Relaxed point defects in BeTiCs2S4 (Fddd)

Each is one defect in a periodic cell, named by the atoms that it adds and removes. Nearby atoms may have rearranged, and its site needn't be the most stable one. Unless it was free, the lattice is the bulk crystal's, which may come from another functional.

S in place of one Cs atom (Be6Cs11S25Ti6, charge -1), loosely relaxed in r2SCAN:
48
Lattice="-8.2837 7.0559 0 -8.2837 -7.0559 0 0 7.0559 12.3956" pbc="T T T"
S -13.813 1.356 0.76
Cs -6.395 -1.919 1.033
Cs -9.086 5.377 0.955
Cs -11.834 -1.751 1.182
S -9.143 0.621 1.844
S -3.64 0.511 1.929
S -6.193 3.027 1.906
S -9.074 -4.05 1.952
S -11.557 3.303 2.083
S -14.971 0.361 2.17
Ti -13.138 1.904 2.92
Ti -2.208 1.749 3.146
Ti -7.66 1.779 3.077
Be -4.939 1.754 3.098
Be -10.391 1.856 3.102
Be -16.07 1.875 3.187
S -11.763 0.57 4.123
S -6.234 0.502 4.247
S -14.652 3.097 4.162
S -3.669 2.96 4.344
S -9.063 2.96 4.371
S -8.993 7.637 4.371
Cs -9.115 -1.73 4.833
Cs -6.247 5.275 4.943
Cs -11.832 5.317 4.984
Cs -7.555 8.844 7.372
Cs -4.986 1.733 7.567
Cs -10.147 1.769 7.55
S -7.609 -0.765 7.87
S -2.021 3.972 7.98
S -7.498 4.178 7.998
S -4.869 6.587 7.981
S -12.949 3.918 8.09
S -10.455 6.54 8.064
Be -0.662 5.188 9.131
Ti -3.426 5.302 9.145
Ti -14.47 5.167 9.2
Be -11.705 5.24 9.245
Ti -8.951 5.35 9.248
Be -6.187 5.383 9.191
S -1.906 6.512 10.274
S -4.898 4.143 10.383
S -13.055 6.437 10.376
S -7.478 6.643 10.372
S -7.687 11.004 10.366
S -10.37 4.113 10.477
Cs -10.47 8.824 11.11
Cs -4.729 8.789 11.117

S in place of one Cs atom (Be6Cs11S25Ti6, charge +2, atomic moments summing to 0.6 μB), relaxed in r2SCAN:
48
Lattice="-8.2837 7.0559 0 -8.2837 -7.0559 0 0 7.0559 12.3956" pbc="T T T"
S -7.578 -5.325 0.474
Cs -6.284 -1.723 1.049
Cs -8.899 5.234 1.053
Cs -11.723 -1.765 1.157
S -8.775 -4.192 1.759
S -14.67 0.619 1.784
S -6.11 2.992 1.849
S -3.556 0.384 1.87
S -9.059 0.53 1.853
S -11.627 3.123 1.867
Ti -2.091 1.559 3.006
Be -10.334 1.767 3.002
Be -4.837 1.756 3
Ti -13.083 1.95 3.019
Ti -7.585 1.765 3.053
Be -15.87 1.751 3.341
S -11.785 0.552 4.115
S -3.374 2.974 4.095
S -14.612 3.079 4.247
S -8.855 7.491 4.25
S -6.086 0.603 4.271
S -9.087 2.933 4.262
Cs -9 -1.601 4.952
Cs -6.164 5.122 4.951
Cs -11.732 5.287 5.057
Cs -7.597 8.822 7.416
Cs -5.011 1.724 7.62
Cs -10.181 1.809 7.614
S -7.662 -0.684 8.037
S -2.026 3.996 8.004
S -7.528 4.222 8.029
S -4.882 6.598 8.007
S -12.979 4.011 8.162
S -10.499 6.581 8.164
Be -0.701 5.174 9.218
Ti -3.453 5.296 9.172
Be -6.207 5.415 9.215
Ti -14.506 5.204 9.312
Ti -8.97 5.383 9.309
Be -11.738 5.294 9.361
S -4.956 4.136 10.385
S -1.951 6.448 10.392
S -7.485 6.666 10.409
S -7.706 10.973 10.405
S -10.382 4.121 10.531
S -13.094 6.46 10.538
Cs -10.431 8.837 11.095
Cs -4.759 8.804 11.097

S in place of one Be atom (Be5Cs12S25Ti6, charge +2), loosely relaxed in r2SCAN:
48
Lattice="-8.2837 7.0559 0 -8.2837 -7.0559 0 0 7.0559 12.3956" pbc="T T T"
Cs -11.736 -1.768 1.127
Cs -6.25 -1.692 1.125
Cs -8.923 5.231 1.128
S -14.395 0.549 1.824
S -9.029 -4.08 1.868
S -9.051 0.533 1.91
S -3.619 0.516 1.914
S -11.562 3.036 1.926
S -6.143 3 1.904
S -15.89 1.745 3.064
Ti -12.9 1.758 3.087
Be -10.25 1.779 3.114
Ti -7.593 1.765 3.103
Be -4.94 1.762 3.105
Ti -2.292 1.776 3.103
S -11.568 0.531 4.306
S -6.147 0.516 4.295
S -14.512 2.932 4.296
S -9.03 3.011 4.306
S -3.629 3.014 4.303
S -9.009 7.642 4.333
Cs -8.95 -1.695 5.071
Cs -6.245 5.238 5.067
Cs -11.737 5.286 5.065
Cs -10.344 1.775 7.528
Cs -4.845 1.755 7.525
Cs -7.598 8.82 7.638
S -7.671 -0.524 8.116
S -13.042 4.058 8.095
S -7.517 4.053 8.114
S -1.993 4.062 8.098
S -10.435 6.525 8.095
S -4.914 6.525 8.1
Ti -14.499 5.29 9.295
Be -11.737 5.291 9.292
Ti -8.975 5.293 9.295
Be -6.21 5.294 9.297
Ti -3.454 5.292 9.297
Be -0.696 5.29 9.297
S -10.435 4.058 10.493
S -4.916 4.063 10.496
S -13.04 6.523 10.49
S -7.52 6.536 10.478
S -1.99 6.52 10.497
S -7.67 11.103 10.474
Cs -7.593 1.762 10.96
Cs -10.355 8.813 11.078
Cs -4.84 8.829 11.071

S in place of one Be atom (Be5Cs12S25Ti6, charge -2), loosely relaxed in r2SCAN:
48
Lattice="-8.2837 7.0559 0 -8.2837 -7.0559 0 0 7.0559 12.3956" pbc="T T T"
Cs -8.932 5.303 1.224
Cs -6.267 -1.91 1.296
Cs -11.763 -1.795 1.3
S -9.204 -3.998 1.614
S -14.222 0.498 1.55
S -3.67 0.478 1.807
S -9.082 0.513 1.903
S -6.188 2.993 1.914
S -11.629 3.076 1.983
Ti -2.064 1.682 2.921
Ti -7.629 1.735 3.106
Be -4.855 1.715 3.063
Ti -13.264 1.775 3.105
Be -10.428 1.775 3.097
S -9.077 7.268 4.032
S -11.698 0.497 4.223
S -6.171 0.495 4.275
S -3.53 2.872 4.257
S -9.059 2.95 4.333
S -15.281 2.011 4.407
S -13.941 3.621 4.519
Cs -8.912 -1.994 4.734
Cs -6.237 5.408 4.775
Cs -11.531 5.479 4.962
Cs -10.446 1.733 7.324
Cs -4.885 1.769 7.359
Cs -7.662 8.786 7.618
S -7.701 -0.55 8.066
S -13.043 4.071 8.107
S -7.544 4.095 8.058
S -2.018 4.07 8.056
S -4.941 6.523 8.1
S -10.451 6.588 8.162
Ti -14.515 5.292 9.277
Be -11.759 5.309 9.289
Ti -8.995 5.297 9.297
Be -6.24 5.282 9.279
Ti -3.475 5.28 9.273
Be -0.71 5.283 9.259
S -4.942 4.024 10.438
S -10.462 4.056 10.45
S -13.068 6.526 10.461
S -7.515 6.485 10.519
S -2.009 6.505 10.46
S -7.707 11.103 10.453
Cs -7.634 1.745 11.229
Cs -4.817 8.853 11.197
Cs -10.522 8.818 11.331

S in place of one Be atom (Be5Cs12S25Ti6, charge +1, atomic moments summing to 0.6 μB), loosely relaxed in r2SCAN:
48
Lattice="-8.2837 7.0559 0 -8.2837 -7.0559 0 0 7.0559 12.3956" pbc="T T T"
Cs -11.824 -1.793 0.986
Cs -6.333 -1.692 1.157
Cs -8.98 5.241 1.18
S -9.235 -3.852 1.566
S -14.406 0.237 1.839
S -6.189 2.854 1.814
S -9.16 0.533 1.901
S -3.495 0.443 1.978
S -11.83 2.989 1.987
Ti -2.146 1.97 2.914
Ti -13.167 1.585 3.109
Ti -7.655 1.723 3.082
Be -4.896 1.691 3.069
Be -10.407 1.798 3.088
S -15.544 2.528 3.716
S -11.611 0.425 4.218
S -9.103 3.023 4.246
S -3.647 3.07 4.157
S -6.189 0.482 4.27
S -8.678 8.205 4.353
Cs -11.743 5.343 4.934
Cs -9.068 -1.792 5.018
Cs -6.283 5.275 5.014
S -14.06 2.583 5.116
Cs -4.819 1.763 7.416
Cs -10.322 1.749 7.463
Cs -7.671 8.784 7.841
S -7.687 -0.568 8.05
S -13.037 4.025 8.043
S -10.391 6.48 7.985
S -7.473 3.997 8.11
S -1.995 4.016 8.137
S -4.913 6.505 8.106
Ti -8.97 5.242 9.231
Ti -14.482 5.288 9.228
Be -11.72 5.286 9.177
Be -6.206 5.265 9.302
Ti -3.447 5.283 9.306
Be -0.677 5.275 9.289
S -13.001 6.575 10.324
S -10.459 4.02 10.373
S -4.906 4.071 10.521
S -7.549 6.476 10.476
S -1.966 6.516 10.473
S -7.627 11.151 10.501
Cs -7.561 1.725 11.135
Cs -4.764 8.765 11.112
Cs -10.395 8.829 11.157

S in place of one Be atom (Be5Cs12S25Ti6, charge -1, atomic moments summing to 0.6 μB), relaxed in r2SCAN:
48
Lattice="-8.2837 7.0559 0 -8.2837 -7.0559 0 0 7.0559 12.3956" pbc="T T T"
Cs -6.208 -1.812 1.24
Cs -8.874 5.339 1.248
Cs -11.702 -1.86 1.267
S -14.151 0.454 1.536
S -9.013 -3.99 1.847
S -3.559 0.538 1.81
S -9.083 0.5 1.916
S -6.158 2.965 1.913
S -11.588 3.067 1.957
Ti -2.04 1.689 3.04
Ti -13.19 1.78 3.033
Ti -7.599 1.704 3.102
Be -4.825 1.717 3.068
Be -10.383 1.77 3.108
S -15.386 2.252 4.111
S -6.121 0.452 4.24
S -9.051 7.32 4.209
S -11.722 0.535 4.253
S -3.531 2.883 4.299
S -9.024 2.906 4.354
S -13.95 3.653 4.445
Cs -6.202 5.345 4.776
Cs -8.998 -1.82 4.851
Cs -11.439 5.403 5.046
Cs -10.42 1.732 7.413
Cs -4.942 1.746 7.397
Cs -7.728 8.756 7.456
S -7.582 4.116 8.038
S -2.063 4.059 8.042
S -7.731 -0.564 8.066
S -13.066 4.041 8.079
S -4.975 6.537 8.086
S -10.5 6.586 8.194
Be -0.75 5.261 9.249
Ti -14.554 5.248 9.257
Be -11.797 5.271 9.297
Ti -9.027 5.294 9.304
Be -6.273 5.297 9.266
Ti -3.511 5.281 9.256
S -4.982 4.036 10.429
S -7.749 11.056 10.421
S -10.481 4.023 10.458
S -13.118 6.465 10.474
S -7.552 6.5 10.507
S -2.037 6.487 10.459
Cs -4.883 8.829 11.144
Cs -7.643 1.741 11.231
Cs -10.529 8.798 11.273

S in place of one Ti atom (Be6Cs12S25Ti5, charge +2), loosely relaxed in r2SCAN:
48
Lattice="-8.2837 7.0559 0 -8.2837 -7.0559 0 0 7.0559 12.3956" pbc="T T T"
Cs -9.04 5.413 1.149
Cs -6.155 -1.906 1.15
Cs -11.753 -1.779 1.153
S -8.919 -4.07 1.923
S -14.56 0.538 1.908
S -3.613 0.535 1.932
S -11.576 2.981 1.94
S -8.842 0.635 2.023
S -6.346 2.87 2.044
Be -10.428 1.748 3.112
S -7.598 1.744 3.122
Be -15.882 1.756 3.099
Ti -13.112 1.758 3.103
Be -4.771 1.752 3.117
Ti -2.083 1.754 3.106
S -6.345 0.628 4.206
S -8.851 2.85 4.217
S -11.593 0.52 4.272
S -14.564 2.977 4.292
S -3.605 2.967 4.293
S -8.913 7.575 4.278
Cs -9.044 -1.908 5.064
Cs -11.738 5.284 5.055
Cs -6.154 5.411 5.065
Cs -7.607 8.814 7.502
Cs -10.379 1.724 7.58
Cs -4.839 1.791 7.583
S -7.68 -0.549 8.092
S -2.001 4.04 8.128
S -13.046 4.054 8.108
S -7.532 4.069 8.088
S -10.452 6.528 8.111
S -4.928 6.536 8.129
Ti -14.504 5.289 9.3
Be -11.748 5.289 9.301
Ti -8.991 5.289 9.3
Be -6.235 5.288 9.304
Ti -3.464 5.288 9.301
Be -0.693 5.286 9.304
S -4.926 4.04 10.477
S -10.452 4.052 10.492
S -13.047 6.523 10.494
S -7.533 6.506 10.519
S -2.002 6.53 10.482
S -7.674 11.122 10.514
Cs -10.375 8.848 11.032
Cs -4.839 8.781 11.031
Cs -7.611 1.761 11.098

S in place of one Ti atom (Be6Cs12S25Ti5, charge -2), loosely relaxed in r2SCAN:
48
Lattice="-8.2837 7.0559 0 -8.2837 -7.0559 0 0 7.0559 12.3956" pbc="T T T"
Cs -6.113 -1.705 1.271
Cs -11.608 -1.605 1.312
Cs -8.809 4.772 1.424
S -5.749 3.189 1.64
S -11.75 2.714 1.667
S -3.356 0.468 1.834
S -8.868 -3.983 1.897
S -14.696 0.465 1.909
S -8.867 0.9 2.437
Be -4.802 1.874 2.794
Ti -13.175 1.676 3.04
Be -15.879 1.814 3.08
Ti -2.026 1.765 3.071
Be -10.482 1.977 3.309
S -5.952 0.449 3.952
S -7.762 1.459 4.132
S -14.548 3.067 4.188
S -11.8 0.46 4.308
S -3.479 2.927 4.294
S -8.842 7.657 4.321
S -9.773 3.421 4.497
Cs -6.489 4.882 4.636
Cs -8.975 -1.723 4.848
Cs -11.839 5.642 5.089
Cs -10.383 1.758 7.304
Cs -4.901 1.776 7.324
Cs -7.467 8.82 7.313
S -7.682 -0.542 8.077
S -7.54 4.05 8.105
S -1.982 4.018 8.052
S -12.998 4.115 8.101
S -4.914 6.453 8.066
S -10.411 6.623 8.173
Be -0.689 5.245 9.25
Ti -3.449 5.234 9.258
Ti -14.491 5.306 9.281
Ti -8.966 5.31 9.298
Be -6.205 5.253 9.277
Be -11.73 5.357 9.309
S -4.917 3.988 10.433
S -7.654 11.066 10.403
S -10.441 4.114 10.497
S -1.987 6.416 10.488
S -7.477 6.503 10.493
S -13.059 6.575 10.472
Cs -10.285 8.819 11.093
Cs -7.67 1.71 11.234
Cs -4.775 8.845 11.218

S in place of one Ti atom (Be6Cs12S25Ti5, charge +1, atomic moments summing to 0.6 μB), relaxed in r2SCAN:
48
Lattice="-8.2837 7.0559 0 -8.2837 -7.0559 0 0 7.0559 12.3956" pbc="T T T"
Cs -11.742 -1.776 1.207
Cs -6.187 -1.822 1.206
Cs -9.005 5.327 1.207
S -8.898 -4.06 1.922
S -14.578 0.523 1.914
S -3.552 0.537 1.916
S -11.639 2.977 1.921
S -8.982 0.578 2.011
S -6.21 2.936 2.018
Be -15.881 1.755 3.103
Ti -13.129 1.755 3.105
Be -10.422 1.751 3.111
S -7.599 1.753 3.112
Be -4.773 1.754 3.111
Ti -2.064 1.758 3.103
S -6.211 0.573 4.205
S -8.986 2.922 4.217
S -11.647 0.526 4.293
S -14.58 2.987 4.293
S -3.549 2.968 4.305
S -8.899 7.569 4.282
Cs -9.006 -1.821 5.01
Cs -11.737 5.283 5.008
Cs -6.188 5.327 5.011
Cs -10.375 1.734 7.528
Cs -4.844 1.778 7.527
Cs -7.609 8.812 7.478
S -7.683 -0.541 8.109
S -13.047 4.056 8.109
S -7.53 4.06 8.103
S -2.003 4.051 8.118
S -10.453 6.522 8.113
S -4.929 6.525 8.121
Ti -14.506 5.287 9.302
Be -11.749 5.286 9.304
Ti -8.99 5.287 9.301
Be -6.232 5.286 9.305
Ti -3.465 5.287 9.302
Be -0.699 5.284 9.305
S -4.926 4.049 10.488
S -10.45 4.053 10.494
S -13.048 6.515 10.499
S -7.532 6.511 10.506
S -2.003 6.517 10.495
S -7.678 11.111 10.499
Cs -7.61 1.758 11.128
Cs -10.373 8.835 11.086
Cs -4.843 8.793 11.088

S in place of one Ti atom (Be6Cs12S25Ti5, charge -1, atomic moments summing to 0.6 μB), loosely relaxed in r2SCAN:
48
Lattice="-8.2837 7.0559 0 -8.2837 -7.0559 0 0 7.0559 12.3956" pbc="T T T"
Cs -6.159 -1.694 1.254
Cs -11.686 -1.646 1.273
Cs -8.807 4.983 1.328
S -5.915 3.189 1.679
S -11.675 2.855 1.779
S -8.888 -4.006 1.887
S -14.642 0.525 1.901
S -3.446 0.502 1.854
S -8.838 0.742 2.419
Be -4.828 1.969 2.786
Ti -13.151 1.735 3.062
Be -15.884 1.821 3.08
Ti -2.055 1.765 3.063
Be -10.436 1.937 3.259
S -5.942 0.548 4.045
S -7.88 1.154 4.191
S -3.516 2.977 4.242
S -14.558 3.079 4.211
S -11.748 0.532 4.32
S -8.863 7.658 4.308
S -9.432 3.289 4.433
Cs -6.359 5.038 4.687
Cs -9.1 -1.939 4.952
Cs -11.8 5.466 4.993
Cs -10.39 1.746 7.418
Cs -4.842 1.792 7.386
Cs -7.472 8.795 7.38
S -7.69 -0.55 8.035
S -4.911 6.438 8.039
S -7.532 4.043 8.1
S -1.987 3.993 8.097
S -13.002 4.102 8.078
S -10.413 6.581 8.117
Ti -14.494 5.313 9.249
Be -0.687 5.263 9.245
Be -11.731 5.344 9.287
Ti -8.967 5.304 9.29
Be -6.208 5.258 9.272
Ti -3.452 5.251 9.273
S -13.055 6.576 10.443
S -7.652 11.101 10.41
S -4.922 4.021 10.468
S -10.447 4.114 10.492
S -7.482 6.518 10.474
S -1.98 6.464 10.466
Cs -10.316 8.832 11.079
Cs -7.655 1.733 11.176
Cs -4.813 8.865 11.195

Cs in place of one S atom (Be6Cs13S23Ti6, charge +1), loosely relaxed in r2SCAN:
48
Lattice="-8.2837 7.0559 0 -8.2837 -7.0559 0 0 7.0559 12.3956" pbc="T T T"
Cs -6.077 -1.587 1.102
Cs -8.906 5.173 1.125
Cs -11.73 -1.94 1.151
S -14.599 0.353 1.615
S -3.266 0.632 1.89
S -6.129 2.828 1.877
S -11.672 3.25 2.002
S -8.63 -3.816 2.097
S -9.229 0.535 2.056
Ti -13.109 1.634 2.7
Be -15.741 1.689 2.844
Ti -7.588 1.646 3.13
Be -4.731 1.691 3.063
Be -10.427 1.928 3.221
Ti -1.886 1.92 3.151
S -6.03 0.39 4.223
S -3.524 2.957 4.319
S -8.956 2.943 4.386
S -8.571 7.871 4.364
S -11.955 0.967 4.508
Cs -6.198 5.293 4.87
Cs -11.128 5.538 4.898
Cs -9.773 -1.447 5.068
Cs -14.686 4.126 5.126
Cs -4.93 1.72 7.448
Cs -10.301 1.764 7.556
Cs -7.704 8.629 7.719
S -7.69 -0.745 7.951
S -2.051 3.909 8.091
S -13.021 3.96 8.1
S -7.559 4.082 8.053
S -4.917 6.472 8.068
S -10.491 6.529 8.181
Be -0.721 5.15 9.219
Ti -14.53 5.182 9.263
Be -11.77 5.239 9.309
Ti -3.475 5.213 9.258
Ti -9.008 5.255 9.309
Be -6.237 5.263 9.269
S -1.967 6.438 10.402
S -7.704 10.988 10.427
S -10.462 3.994 10.477
S -4.958 4.018 10.457
S -13.116 6.439 10.464
S -7.538 6.476 10.496
Cs -7.663 1.775 11.126
Cs -4.799 8.738 11.11
Cs -10.493 8.787 11.253

Cs in place of one S atom (Be6Cs13S23Ti6, charge +2, atomic moments summing to 0.7 μB), loosely relaxed in r2SCAN:
48
Lattice="-8.2837 7.0559 0 -8.2837 -7.0559 0 0 7.0559 12.3956" pbc="T T T"
Cs -11.776 -1.919 1.097
Cs -6.113 -1.568 1.066
Cs -8.773 5.215 1.079
S -14.556 0.557 1.684
S -3.322 0.589 1.92
S -6.128 2.786 1.867
S -11.492 3.295 1.918
S -8.755 -3.918 1.985
S -9.239 0.514 2.142
Be -16.006 1.535 2.691
Ti -12.936 1.802 2.709
Be -4.776 1.669 3.08
Ti -7.563 1.628 3.167
Ti -2 1.889 3.162
Be -10.309 1.99 3.259
S -6.016 0.367 4.258
S -3.566 2.968 4.328
S -8.662 7.774 4.299
S -8.872 2.973 4.426
S -11.932 1.203 4.589
Cs -6.201 5.295 4.919
Cs -11.176 5.437 4.963
Cs -9.916 -1.391 5.175
Cs -14.81 4.141 5.155
Cs -4.931 1.704 7.477
Cs -10.261 1.777 7.639
Cs -7.693 8.604 7.716
S -7.695 -0.764 7.938
S -2.042 3.869 8.112
S -13.008 3.971 8.07
S -7.553 4.081 8.053
S -4.88 6.448 8.058
S -10.48 6.533 8.179
Be -0.712 5.123 9.222
Ti -14.52 5.174 9.245
Be -11.76 5.245 9.303
Ti -3.461 5.185 9.275
Ti -8.997 5.262 9.306
Be -6.222 5.254 9.263
S -1.95 6.406 10.416
S -7.673 10.963 10.41
S -10.453 4.006 10.479
S -4.959 4.008 10.467
S -13.12 6.44 10.458
S -7.52 6.485 10.48
Cs -7.638 1.747 11.025
Cs -4.784 8.729 11.068
Cs -10.437 8.768 11.191

Be in place of one S atom (Be7Cs12S23Ti6, charge +2), loosely relaxed in r2SCAN:
48
Lattice="-8.2837 7.0559 0 -8.2837 -7.0559 0 0 7.0559 12.3956" pbc="T T T"
Cs -11.61 -1.865 1.148
Cs -6.033 -1.461 1.104
Cs -9.002 4.995 1.099
S -14.474 0.236 1.507
S -9.126 0.618 1.939
S -3.217 0.679 2.019
S -6.044 2.978 1.967
S -11.827 3.09 1.989
S -8.482 -3.907 2.217
Be -15.891 1.176 2.441
Ti -13.242 1.635 2.886
Be -10.426 1.832 3.144
Ti -7.576 1.769 3.121
Be -4.745 1.809 3.176
Ti -1.92 1.943 3.281
Be -15.696 2.523 3.886
S -6.055 0.531 4.275
S -11.864 0.624 4.294
S -9.08 2.97 4.332
S -3.426 3.073 4.414
S -8.469 7.889 4.414
Cs -11.641 5.333 5.038
Cs -6.176 5.185 5.066
Cs -9.143 -1.358 5.169
Cs -4.847 1.758 7.539
Cs -10.399 1.814 7.556
Cs -7.591 8.806 7.765
S -13.06 4.087 8.048
S -7.512 4.08 8.103
S -1.986 4.081 8.105
S -10.434 6.544 8.112
S -4.915 6.548 8.131
S -7.685 -0.48 8.164
Ti -14.502 5.295 9.293
Be -11.745 5.288 9.271
Ti -8.98 5.292 9.298
Be -6.215 5.303 9.312
Ti -3.454 5.297 9.309
Be -0.701 5.301 9.322
S -10.449 4.031 10.455
S -4.92 4.062 10.495
S -13.031 6.488 10.495
S -7.533 6.519 10.515
S -2.001 6.512 10.537
S -7.669 11.094 10.469
Cs -7.597 1.798 10.972
Cs -10.43 8.81 11.104
Cs -4.825 8.862 11.099

Be in place of one S atom (Be7Cs12S23Ti6, charge +1, atomic moments summing to 0.5 μB), loosely relaxed in r2SCAN:
48
Lattice="-8.2837 7.0559 0 -8.2837 -7.0559 0 0 7.0559 12.3956" pbc="T T T"
Cs -11.627 -1.838 1.208
Cs -6.062 -1.505 1.151
Cs -8.998 5.078 1.154
S -14.429 0.218 1.544
S -9.126 0.609 1.955
S -3.286 0.648 1.98
S -6.063 2.975 1.954
S -11.833 3.074 1.987
S -8.474 -3.957 2.17
Be -15.842 1.19 2.481
Ti -13.316 1.685 2.973
Be -10.464 1.833 3.149
Ti -7.586 1.776 3.128
Be -4.732 1.796 3.152
Ti -1.891 1.887 3.213
Be -15.648 2.562 3.895
S -6.068 0.549 4.291
S -11.855 0.642 4.333
S -9.081 2.995 4.324
S -3.409 3.039 4.374
S -8.466 7.872 4.372
Cs -6.149 5.208 5.017
Cs -11.704 5.307 4.979
Cs -9.122 -1.446 5.117
Cs -10.391 1.81 7.514
Cs -4.833 1.766 7.509
Cs -7.588 8.829 7.686
S -13.058 4.081 8.066
S -7.508 4.08 8.108
S -1.99 4.078 8.122
S -10.429 6.533 8.099
S -4.914 6.554 8.136
S -7.686 -0.482 8.162
Ti -14.5 5.3 9.297
Be -11.74 5.289 9.268
Ti -8.976 5.296 9.295
Be -6.216 5.309 9.311
Ti -3.456 5.303 9.314
Be -0.7 5.306 9.325
S -10.441 4.043 10.459
S -4.923 4.067 10.496
S -13.022 6.503 10.478
S -7.532 6.53 10.505
S -2.001 6.524 10.529
S -7.67 11.106 10.479
Cs -7.587 1.785 11.044
Cs -4.821 8.863 11.128
Cs -10.431 8.82 11.16

Be in place of one S atom (Be7Cs12S23Ti6, charge +3, atomic moments summing to 0.5 μB), loosely relaxed in r2SCAN:
48
Lattice="-8.2837 7.0559 0 -8.2837 -7.0559 0 0 7.0559 12.3956" pbc="T T T"
Cs -6.012 -1.421 1.005
Cs -8.954 4.969 1.034
Cs -11.623 -1.844 1.072
S -14.459 0.315 1.571
S -9.112 0.605 1.931
S -3.209 0.682 1.988
S -6.025 2.973 1.961
S -11.8 3.061 1.988
S -8.434 -3.902 2.256
Be -15.962 1.146 2.441
Ti -13.181 1.667 2.941
Be -10.366 1.819 3.136
Ti -7.558 1.756 3.111
Be -4.767 1.788 3.159
Ti -1.977 1.925 3.27
Be -15.915 2.528 3.967
S -6.033 0.5 4.251
S -11.831 0.597 4.267
S -9.056 2.953 4.333
S -3.431 3.035 4.421
S -8.468 7.836 4.406
Cs -6.165 5.132 5.128
Cs -11.605 5.334 5.115
Cs -9.095 -1.311 5.243
Cs -10.392 1.824 7.611
Cs -4.867 1.753 7.591
Cs -7.604 8.803 7.825
S -13.069 4.101 8.037
S -7.524 4.082 8.1
S -1.988 4.099 8.085
S -10.44 6.558 8.12
S -4.917 6.559 8.119
S -7.686 -0.455 8.185
Ti -14.508 5.303 9.296
Be -11.749 5.294 9.272
Ti -8.983 5.298 9.296
Be -6.219 5.309 9.298
Ti -3.458 5.303 9.301
Be -0.708 5.312 9.319
S -10.451 4.032 10.448
S -4.924 4.06 10.478
S -13.039 6.491 10.508
S -7.535 6.528 10.503
S -2.009 6.509 10.545
S -7.676 11.087 10.451
Cs -7.6 1.81 10.928
Cs -10.424 8.813 11.045
Cs -4.836 8.874 11.033

Be in place of one Ti atom (Be7Cs12S24Ti5, charge -2), loosely relaxed in r2SCAN:
48
Lattice="-8.2837 7.0559 0 -8.2837 -7.0559 0 0 7.0559 12.3956" pbc="T T T"
Cs -11.737 -1.764 1.379
Cs -6.323 -1.507 1.384
Cs -8.865 5.037 1.383
S -8.873 -4.042 1.909
S -14.599 0.517 1.908
S -3.468 0.519 1.9
S -9.019 0.6 1.939
S -6.17 2.93 1.936
S -11.716 3.011 1.902
Be -15.878 1.766 3.099
Ti -13.129 1.765 3.099
Be -10.268 1.765 3.098
Be -7.597 1.767 3.098
Be -4.925 1.768 3.101
Ti -2.059 1.766 3.098
S -11.716 0.519 4.296
S -6.172 0.6 4.258
S -9.02 2.929 4.262
S -14.598 3.013 4.29
S -3.474 3.009 4.294
S -8.874 7.574 4.289
Cs -8.866 -1.509 4.813
Cs -6.324 5.037 4.813
Cs -11.735 5.293 4.818
Cs -4.867 1.725 7.312
Cs -10.325 1.806 7.311
Cs -7.596 8.821 7.385
S -7.678 -0.512 8.134
S -7.512 4.043 8.131
S -13.036 4.077 8.093
S -1.989 4.08 8.086
S -10.441 6.512 8.096
S -4.92 6.508 8.09
Ti -14.501 5.292 9.297
Be -11.738 5.292 9.296
Ti -8.975 5.292 9.297
Be -6.205 5.292 9.296
Ti -3.454 5.291 9.296
Be -0.703 5.292 9.296
S -10.442 4.072 10.497
S -4.92 4.075 10.502
S -13.037 6.509 10.499
S -7.512 6.541 10.462
S -1.989 6.505 10.505
S -7.679 11.096 10.457
Cs -7.597 1.764 11.209
Cs -10.326 8.78 11.281
Cs -4.868 8.86 11.281

Be in place of one Ti atom (Be7Cs12S24Ti5, charge -1, atomic moments summing to 0.6 μB), relaxed in r2SCAN:
48
Lattice="-8.2837 7.0559 0 -8.2837 -7.0559 0 0 7.0559 12.3956" pbc="T T T"
Cs -11.736 -1.764 1.324
Cs -6.286 -1.602 1.32
Cs -8.9 5.133 1.319
S -8.887 -4.048 1.914
S -14.584 0.524 1.913
S -3.513 0.523 1.912
S -8.976 0.615 1.943
S -6.213 2.917 1.944
S -11.671 3.009 1.914
Be -15.877 1.765 3.099
Ti -13.112 1.765 3.098
Be -10.269 1.766 3.099
Be -7.594 1.765 3.099
Be -4.92 1.766 3.099
Ti -2.074 1.765 3.098
S -11.671 0.52 4.283
S -6.212 0.612 4.252
S -8.976 2.916 4.254
S -14.583 3.006 4.284
S -3.516 3.006 4.284
S -8.887 7.579 4.283
Cs -8.901 -1.603 4.877
Cs -6.286 5.133 4.877
Cs -11.736 5.294 4.873
Cs -4.853 1.735 7.378
Cs -10.341 1.795 7.377
Cs -7.597 8.82 7.411
S -7.679 -0.516 8.127
S -7.515 4.048 8.122
S -13.038 4.075 8.093
S -1.99 4.075 8.088
S -10.441 6.514 8.097
S -4.921 6.513 8.092
Ti -14.501 5.292 9.297
Be -11.739 5.293 9.297
Ti -8.977 5.292 9.297
Be -6.209 5.292 9.296
Ti -3.455 5.292 9.296
Be -0.702 5.292 9.296
S -10.441 4.07 10.497
S -4.921 4.071 10.5
S -13.038 6.511 10.499
S -7.515 6.536 10.471
S -1.99 6.509 10.504
S -7.679 11.1 10.466
Cs -7.597 1.765 11.182
Cs -10.341 8.79 11.215
Cs -4.853 8.849 11.214
